Relaxed point defects in Be4Al6O12S (I-43m)

Each is one defect in a periodic cell, named by the atoms that it adds and removes. Nearby atoms may have rearranged, and its site needn't be the most stable one. Unless it was free, the lattice is the bulk crystal's, which may come from another functional.

One S vacancy (Al24Be16O48S3, charge +1, atomic moments summing to 0.2 μB), relaxed in r2SCAN:
91
Lattice="-7.9808 -7.9808 0 -7.9808 0 -7.9808 0 -7.9808 -7.9808" pbc="T T T"
Be -14.421 -14.421 -14.421
Be -9.506 -9.507 -14.441
O -9.045 -9.047 -12.999
O -6.915 -6.917 -12.995
S -11.973 -11.972 -11.972
Al -7.973 -9.985 -11.963
Al -9.983 -7.975 -11.963
Al -5.98 -7.994 -11.961
Al -7.993 -5.982 -11.962
O -9.024 -10.931 -10.93
O -10.93 -9.024 -10.931
O -6.944 -9.023 -10.926
O -9.023 -6.944 -10.926
O -5.036 -6.943 -10.929
O -6.942 -5.036 -10.93
Be -10.632 -10.633 -10.632
Be -5.332 -5.333 -10.633
Al -7.973 -11.964 -9.984
Al -11.962 -7.973 -9.984
Al -4.003 -7.993 -9.984
Al -7.994 -4.005 -9.985
Be -9.507 -14.442 -9.507
Be -14.422 -9.527 -9.526
Be -6.655 -9.311 -9.311
Be -9.308 -6.658 -9.308
O -6.915 -2.972 -9.05
O -9.044 -13 -9.046
O -10.93 -10.932 -9.024
O -6.944 -10.927 -9.023
O -12.996 -9.05 -9.049
O -5.039 -9.024 -9.024
O -10.925 -6.944 -9.022
O -2.969 -6.918 -9.049
O -9.023 -5.04 -9.023
O -5.036 -5.037 -9.025
Al -9.983 -11.964 -7.974
Al -5.98 -11.962 -7.993
Al -11.962 -9.986 -7.972
Al -4.003 -9.985 -7.992
S -7.982 -7.985 -7.983
Al -11.962 -5.981 -7.993
Al -4.003 -5.982 -7.974
Al -9.984 -4.003 -7.992
Al -5.981 -4.005 -7.973
O -6.915 -12.996 -6.916
O -9.023 -10.927 -6.943
O -5.036 -10.93 -6.942
O -10.926 -9.023 -6.943
O -2.968 -9.049 -6.918
O -12.997 -6.919 -6.918
O -5.039 -6.943 -6.943
O -10.931 -5.036 -6.941
O -6.944 -5.04 -6.944
O -2.95 -5.035 -6.941
O -9.046 -2.968 -6.919
O -5.035 -2.951 -6.941
Be -9.309 -9.309 -6.657
Be -6.656 -6.656 -6.656
Al -7.993 -11.962 -5.981
Al -11.962 -7.994 -5.98
Al -4.003 -7.975 -5.982
Al -7.974 -4.004 -5.981
Be -5.332 -10.634 -5.333
Be -10.633 -5.334 -5.333
Be -2.658 -5.329 -5.329
Be -5.327 -2.661 -5.326
O -6.942 -10.93 -5.036
O -9.023 -9.023 -5.039
O -5.035 -9.025 -5.036
O -10.931 -6.942 -5.035
O -6.944 -6.945 -5.04
O -2.95 -6.942 -5.035
O -9.026 -5.037 -5.036
O -1.043 -5.037 -5.036
O -6.941 -2.952 -5.034
O -5.037 -1.046 -5.037
Al -7.993 -9.986 -4.004
Al -9.985 -7.993 -4.003
Al -5.98 -7.973 -4.005
Al -7.974 -5.982 -4.003
S -3.991 -3.995 -3.994
O -6.915 -9.051 -2.971
O -9.046 -6.92 -2.967
O -6.941 -5.036 -2.951
O -2.951 -1.045 -2.951
O -5.035 -6.942 -2.95
O -1.044 -2.95 -2.949
Be -5.327 -5.327 -2.659
Be -2.659 -2.658 -2.657
O -5.037 -5.037 -1.044
O -2.95 -2.951 -1.044

One S vacancy (Al48Be32O96S7, charge +2), relaxed in r2SCAN:
183
Lattice="7.9808 7.9808 -7.9808 7.9808 7.9808 7.9808 7.9808 -7.9808 -7.9808" pbc="T T T"
O 13.028 1.03 -13.027
Al 13.944 0.009 -11.933
Al 15.954 2.019 -11.932
O 13.003 -1.051 -10.916
O 10.933 1.033 -10.933
O 14.93 1.033 -10.923
O 17.015 2.961 -10.916
Be 10.644 2.639 -10.644
Al 11.958 -0.008 -9.965
Al 15.972 4.004 -9.964
Be 9.31 -1.322 -9.309
Be 14.634 1.329 -9.302
O 9.068 4.992 -9.068
O 10.969 6.892 -9.068
O 9.016 -2.943 -9.014
O 10.923 -1.049 -9.011
O 13.02 1.032 -9.031
O 10.94 2.937 -9.033
O 14.932 2.943 -9.03
O 13.026 5.021 -9.032
O 17.012 5.04 -9.01
Al 10.001 -3.952 -7.989
Al 11.985 -1.983 -7.971
S 7.981 -0.001 -7.98
Al 11.984 1.985 -7.991
Al 9.998 3.953 -7.971
Al 13.978 3.977 -7.99
Al 17.947 3.978 -7.971
Al 12.009 5.962 -7.971
Al 19.914 5.963 -7.989
O 10.922 1.051 -6.951
O 10.917 5.044 -6.95
O 9.073 -4.99 -6.89
O 6.949 -2.943 -6.948
O 10.942 -2.934 -6.929
O 13.02 -1.029 -6.931
O 9.012 2.943 -6.948
O 16.993 2.942 -6.93
O 13.01 2.952 -6.948
O 6.89 4.991 -6.89
O 14.912 5.039 -6.95
O 18.898 5.021 -6.929
O 13.019 6.947 -6.947
O 20.953 6.892 -6.892
Be 6.653 -1.322 -6.652
Be 9.309 1.322 -6.653
Be 14.64 6.653 -6.652
Be 6.298 6.298 -6.297
Al 7.974 -3.952 -5.962
Al 11.958 0.011 -5.997
Al 7.989 3.952 -5.961
Al 15.953 4.004 -5.996
Al 12.01 7.971 -5.961
Al 19.915 7.99 -5.962
Be 5.333 -5.331 -5.331
Be 10.645 -2.637 -5.317
Be 5.317 2.637 -5.318
Be 13.3 2.663 -5.344
Be 10.633 5.328 -5.328
Be 18.601 5.318 -5.317
O 6.953 -5.046 -5.046
O 9.033 -2.934 -5.02
O 6.95 -1.05 -5.038
O 10.934 -1.031 -5.028
O 5.028 1.032 -5.029
O 9.011 1.05 -5.039
O 13.001 1.053 -5.045
O 6.929 2.935 -5.021
O 14.911 2.959 -5.046
O 9.011 5.044 -5.044
O 16.995 5.029 -5.028
O 6.892 6.891 -4.991
O 18.898 6.93 -5.021
O 10.918 6.951 -5.044
O 14.912 6.951 -5.038
O 13.027 9.033 -5.02
O 17.011 9.012 -5.038
O 9.072 9.071 -4.99
S 3.997 -3.996 -3.996
Al 7.991 -1.983 -3.976
Al 5.996 -0.01 -4.003
Al 9.965 0.01 -4.003
Al 13.942 -0.009 -4.028
Al 7.971 1.984 -3.977
Al 15.971 2.018 -4.029
S 3.985 3.985 -3.984
S 11.965 3.997 -3.996
Al 7.991 5.962 -3.952
Al 15.953 5.997 -4.003
Al 10.001 7.971 -3.951
Al 13.978 7.991 -3.976
Al 17.946 7.972 -3.977
Al 15.971 9.966 -4.003
O 6.95 -2.952 -2.951
O 5.045 -1.052 -2.959
O 10.916 1.052 -2.96
O 14.871 1.09 -2.99
O 9.013 2.952 -2.952
O 14.911 5.045 -2.96
O 13.011 6.949 -2.951
O 17.013 10.917 -2.959
O 9.031 -1.03 -2.941
O 13.026 -1.029 -2.935
O 2.936 1.029 -2.934
O 6.931 1.03 -2.941
O 16.992 2.934 -2.935
O 6.929 5.021 -2.935
O 9.014 6.948 -2.942
O 16.993 6.931 -2.942
O 10.941 9.032 -2.934
O 14.932 9.031 -2.941
Be 5.344 -2.663 -2.662
Be 2.651 2.65 -2.65
Be 10.617 2.663 -2.662
Be 13.3 5.343 -2.662
Be 5.318 5.319 -2.638
Be 10.645 10.644 -2.637
Al 4.028 0.008 -2.017
Al 11.933 -0.008 -2.018
Al 7.971 3.977 -1.984
Al 15.972 4.028 -2.019
Al 11.985 7.99 -1.983
Al 15.952 11.934 -2.018
Be 1.682 -1.682 -1.682
Be 14.278 1.684 -1.684
Be 9.303 -1.327 -1.327
Be 6.659 1.328 -1.327
Be 9.309 6.652 -1.321
Be 14.634 9.302 -1.327
O 12.971 1.091 -1.09
O 10.915 2.96 -1.051
O 14.874 2.99 -1.09
O 13.003 5.045 -1.051
O 10.924 -1.032 -1.032
O 5.038 1.032 -1.032
O 2.936 2.935 -1.029
O 6.931 2.942 -1.03
O 5.029 5.03 -1.032
O 9.01 5.039 -1.049
O 10.923 6.949 -1.049
O 13.02 9.03 -1.029
O 10.934 10.933 -1.031
O 14.928 10.924 -1.032
O 13.026 13.026 -1.03
S 7.981 0.001 0.001
Al 4.029 2.018 -0.008
Al 11.933 2.02 0.009
Al 5.997 4.004 0.01
Al 9.965 4.004 -0.009
Al 13.945 4.028 0.009
Al 11.959 5.995 -0.009
S 7.981 7.981 0
Al 11.958 9.965 0.01
Al 13.942 11.933 -0.008
O 10.924 1.035 1.034
O 9.03 2.943 1.031
O 13.029 2.934 1.029
O 10.933 5.028 1.033
O 13.02 6.93 1.031
O 10.923 9.01 1.05
O 2.991 1.089 1.09
O 5.046 2.96 1.053
O 6.95 5.04 1.051
O 13.001 10.916 1.052
Be 9.303 1.329 1.329
Be 6.653 6.654 1.322
Be 9.309 9.309 1.322
Be 1.686 1.684 1.685
Al 7.99 3.978 1.986
Al 11.984 7.97 1.984
Be 10.644 5.317 2.639
Be 5.343 2.663 2.664
O 9.032 5.022 2.936
O 6.947 6.949 2.943
O 10.941 6.929 2.937
O 9.014 9.013 2.943
O 6.948 2.953 2.954
S 3.996 3.997 3.997
Al 7.971 5.963 3.953
Al 10 7.989 3.953
O 6.95 5.046 5.045
O 9.069 6.892 4.992
Be 5.33 5.331 5.331

One S vacancy (Al48Be32O96S7), relaxed in r2SCAN:
183
Lattice="7.9808 7.9808 -7.9808 7.9808 7.9808 7.9808 7.9808 -7.9808 -7.9808" pbc="T T T"
O 13.011 1.043 -13.009
Al 13.964 0.004 -11.965
Al 15.961 2.003 -11.963
O 13.015 -1.04 -10.923
O 10.926 1.042 -10.925
O 14.921 1.044 -10.928
O 17.004 2.951 -10.92
Be 10.633 2.652 -10.633
Al 11.969 0 -9.975
Al 15.963 3.995 -9.972
Be 9.318 -1.336 -9.319
Be 14.626 1.337 -9.317
O 9.025 -2.947 -9.025
O 10.929 -1.044 -9.024
O 13.015 1.041 -9.027
O 10.932 2.94 -9.022
O 14.921 2.948 -9.025
O 9.045 5.017 -9.044
O 13.023 5.031 -9.022
O 17.007 5.034 -9.021
Al 9.984 -3.982 -7.985
Al 11.977 -1.992 -7.983
S 7.983 0.001 -7.981
Al 11.977 1.992 -7.981
Al 9.985 3.982 -7.977
Al 13.97 3.986 -7.98
Al 17.955 3.987 -7.981
Al 11.981 5.98 -7.978
Al 19.946 5.98 -7.983
O 9.045 -5.016 -6.919
O 6.94 -2.947 -6.939
O 10.932 -2.939 -6.942
O 13.014 -1.041 -6.937
O 10.929 1.044 -6.939
O 9.026 2.948 -6.937
O 13.018 2.944 -6.94
O 17.004 2.948 -6.936
O 6.924 5.019 -6.922
O 10.935 5.029 -6.939
O 14.918 5.034 -6.939
O 18.903 5.032 -6.94
O 13.015 6.939 -6.939
O 20.98 6.92 -6.919
Be 6.645 -1.336 -6.646
Be 9.319 1.337 -6.644
Be 6.565 6.566 -6.565
Be 14.626 6.645 -6.644
Al 7.979 -3.982 -5.981
Al 11.969 0 -5.988
Al 7.985 3.984 -5.979
Al 15.962 3.995 -5.987
Al 11.98 7.978 -5.98
Al 19.946 7.984 -5.979
Be 5.331 -5.329 -5.331
Be 10.633 -2.651 -5.33
Be 5.331 2.652 -5.329
Be 13.309 2.652 -5.329
Be 10.634 5.33 -5.33
Be 18.614 5.33 -5.329
O 6.94 -5.028 -5.029
O 9.022 -2.941 -5.031
O 6.941 -1.045 -5.034
O 10.926 -1.041 -5.038
O 5.039 1.041 -5.037
O 9.024 1.044 -5.033
O 13.013 1.041 -5.04
O 6.942 2.941 -5.031
O 14.921 2.95 -5.04
O 9.025 5.028 -5.028
O 17.003 5.038 -5.037
O 6.924 6.923 -5.019
O 10.935 6.939 -5.028
O 14.917 6.94 -5.034
O 18.903 6.941 -5.031
O 9.047 9.045 -5.016
O 13.021 9.022 -5.031
O 17.007 9.023 -5.034
S 3.989 -3.988 -3.988
Al 7.982 -1.993 -3.987
Al 5.99 0 -3.995
Al 9.975 0 -3.994
Al 13.96 -0.004 -3.998
Al 7.983 1.993 -3.986
Al 15.965 2.001 -3.998
S 3.993 3.993 -3.993
S 11.974 3.99 -3.989
Al 7.986 5.981 -3.984
Al 15.962 5.989 -3.994
Al 9.986 7.979 -3.982
Al 13.969 7.981 -3.986
Al 17.955 7.982 -3.986
Al 15.962 9.974 -3.995
O 5.041 -1.041 -2.951
O 13.008 -1.043 -2.953
O 2.953 1.042 -2.954
O 14.903 1.058 -2.964
O 17.005 2.953 -2.954
O 14.921 5.04 -2.951
O 6.941 -2.944 -2.944
O 9.027 -1.042 -2.948
O 6.938 1.041 -2.948
O 10.923 1.04 -2.95
O 9.024 2.944 -2.945
O 6.943 5.032 -2.942
O 9.026 6.939 -2.948
O 13.018 6.939 -2.944
O 17.003 6.938 -2.948
O 10.933 9.022 -2.938
O 14.92 9.027 -2.948
O 17.003 10.921 -2.95
Be 5.331 -2.651 -2.652
Be 2.652 2.652 -2.653
Be 10.635 2.652 -2.652
Be 5.332 5.33 -2.653
Be 13.309 5.328 -2.653
Be 10.634 10.634 -2.651
Al 3.999 0.004 -2.004
Al 11.964 -0.003 -2.001
Al 7.983 3.986 -1.994
Al 15.966 3.997 -2.003
Al 11.978 7.98 -1.991
Al 15.959 11.963 -2.001
Be 1.429 -1.429 -1.43
Be 14.548 1.414 -1.415
Be 9.318 -1.336 -1.337
Be 6.646 1.337 -1.338
Be 9.319 6.644 -1.337
Be 14.626 9.316 -1.336
O 2.965 -1.062 -1.063
O 12.999 1.06 -1.061
O 14.904 2.962 -1.061
O 10.929 -1.043 -1.042
O 5.034 1.043 -1.044
O 6.937 2.948 -1.043
O 10.923 2.949 -1.041
O 2.954 2.953 -1.044
O 5.039 5.037 -1.043
O 9.024 5.033 -1.046
O 13.013 5.039 -1.041
O 10.93 6.939 -1.044
O 13.015 9.026 -1.039
O 10.927 10.926 -1.041
O 14.92 10.928 -1.042
O 13.009 13.009 -1.042
S 7.981 0.001 0
Al 3.999 2.002 -0.005
Al 11.965 2.001 0.003
Al 5.99 3.995 -0.001
Al 9.974 3.993 -0.001
Al 13.963 3.997 0.002
Al 11.969 5.987 0
S 7.983 7.981 -0.001
Al 11.969 9.976 0.001
Al 13.963 11.965 -0.002
O 10.929 1.043 1.043
O 5.041 2.95 1.039
O 9.026 2.948 1.041
O 13.01 2.953 1.041
O 6.94 5.034 1.044
O 10.925 5.036 1.04
O 13.015 6.936 1.041
O 10.929 9.024 1.044
O 13.014 10.924 1.041
O 2.964 1.061 1.059
Be 9.318 1.338 1.336
Be 6.644 6.645 1.336
Be 9.318 9.318 1.336
Be 1.425 1.426 1.424
Al 7.981 3.986 1.992
Al 11.977 7.982 1.992
Be 5.33 2.652 2.651
Be 10.633 5.329 2.651
O 6.94 2.944 2.944
O 9.022 5.03 2.94
O 6.938 6.937 2.948
O 10.932 6.94 2.939
O 9.023 9.023 2.947
S 3.989 3.989 3.987
Al 7.977 5.977 3.982
Al 9.984 7.984 3.98
O 6.939 5.027 5.028
O 9.045 6.917 5.015
Be 5.329 5.329 5.33
